Relaxed structures: Pm-3m NiAl(110) on R-3m KTbS2(10-14)

3 cells of NiAl(110) on 1 of KTbS2(10-14), with [1-10] along [1-210]; the film is strained by +0.8% and −0.1% in the plane and −0.2% along its normal. The learned potential PET-MAD placed the film on the substrate, for up to three pairs of terminations. DFT then relaxed up to 6 Å on each side of the interface, with the rest of the substrate held and the rest of the film rigid, and the same atoms of each slab alone.

The interface (18 Al, 7 K, 18 Ni, 14 S and 7 Tb atoms), relaxed in r2SCAN+rVV10:
64
Lattice="4.0382 0 0 0 8.6423 0 0 0 44.8" pbc="T T F"
K 0.005 5.933 7.07
S 2.022 8.427 7.064
Tb 0 1.52 7.445
S 2.021 3.438 7.414
S 0 1.644 10.088
Tb 2.018 3.558 10.161
K 2.021 7.818 10.162
S 4.038 5.407 10.341
S 2.019 3.533 12.936
K 0 1.095 13.114
Tb 0 5.416 13.114
S 2.019 7.299 13.292
S 0 5.42 15.88
K 2.019 2.982 16.058
Tb 2.019 7.303 16.058
S 0 0.543 16.236
S 2.019 7.307 18.825
Tb 0 0.547 19.003
K 0 4.868 19.003
S 2.019 2.43 19.181
S 0.001 0.535 21.754
Tb 2.02 2.435 21.937
K 2.022 6.718 21.928
S 0.001 4.29 22.139
S 2.02 2.372 24.713
K 0 8.59 24.79
Tb 0.001 4.248 24.962
S 2.02 6.106 25.009
Al 2.02 2.69 27.378
Al 2.02 5.596 27.41
Al 2.02 8.492 27.739
Ni 0.001 1.28 27.839
Ni 0.001 4.105 27.775
Ni 0.001 7.055 27.849
Ni 2.02 4.138 29.647
Ni 2.02 1.329 29.702
Al 0.001 2.715 29.714
Al 0.001 5.569 29.678
Ni 2.02 6.973 29.675
Al 0.001 8.475 29.73
Ni 0.001 1.274 31.697
Al 2.02 2.718 31.708
Ni 0.001 4.153 31.692
Al 2.02 5.578 31.693
Ni 0.001 7.011 31.68
Al 2.02 8.464 31.686
Ni 2.021 1.264 33.723
Al 0.002 2.705 33.715
Ni 2.021 4.145 33.723
Al 0.002 5.586 33.715
Ni 2.021 7.026 33.723
Al 0.002 8.467 33.715
Ni 0.002 1.264 35.684
Al 2.021 2.706 35.739
Ni 0.002 4.145 35.684
Al 2.021 5.586 35.739
Ni 0.002 7.026 35.684
Al 2.021 8.467 35.739
Ni 2.02 1.265 37.652
Ni 2.02 4.146 37.652
Ni 2.02 7.027 37.652
Al 0.002 2.706 37.791
Al 0.002 5.587 37.791
Al 0.002 8.468 37.791

The strained slab of Pm-3m NiAl(110) alone (18 Al and 18 Ni atoms), relaxed in r2SCAN+rVV10:
36
Lattice="4.0382 0 0 0 8.6423 0 0 0 24" pbc="T T F"
Al 2.022 2.681 6.884
Al 2.022 5.562 6.884
Al 2.022 8.443 6.884
Ni 0.003 1.241 7.076
Ni 0.003 4.122 7.076
Ni 0.003 7.003 7.076
Ni 2.022 1.241 8.993
Al 0.003 2.681 8.969
Ni 2.022 4.122 8.993
Al 0.003 5.562 8.969
Ni 2.022 7.003 8.993
Al 0.003 8.443 8.969
Ni 0.003 1.241 10.971
Al 2.022 2.681 10.989
Ni 0.003 4.122 10.971
Al 2.022 5.562 10.989
Ni 0.003 7.002 10.971
Al 2.022 8.443 10.989
Ni 2.022 1.24 13.008
Al 0.003 2.681 12.999
Ni 2.022 4.121 13.008
Al 0.003 5.562 12.999
Ni 2.022 7.002 13.008
Al 0.003 8.443 12.999
Ni 0.004 1.24 14.969
Al 2.023 2.682 15.023
Ni 0.004 4.121 14.969
Al 2.023 5.563 15.023
Ni 0.004 7.002 14.969
Al 2.023 8.443 15.023
Ni 2.022 1.241 16.937
Ni 2.022 4.122 16.937
Ni 2.022 7.003 16.937
Al 0.004 2.682 17.076
Al 0.004 5.563 17.076
Al 0.004 8.444 17.076
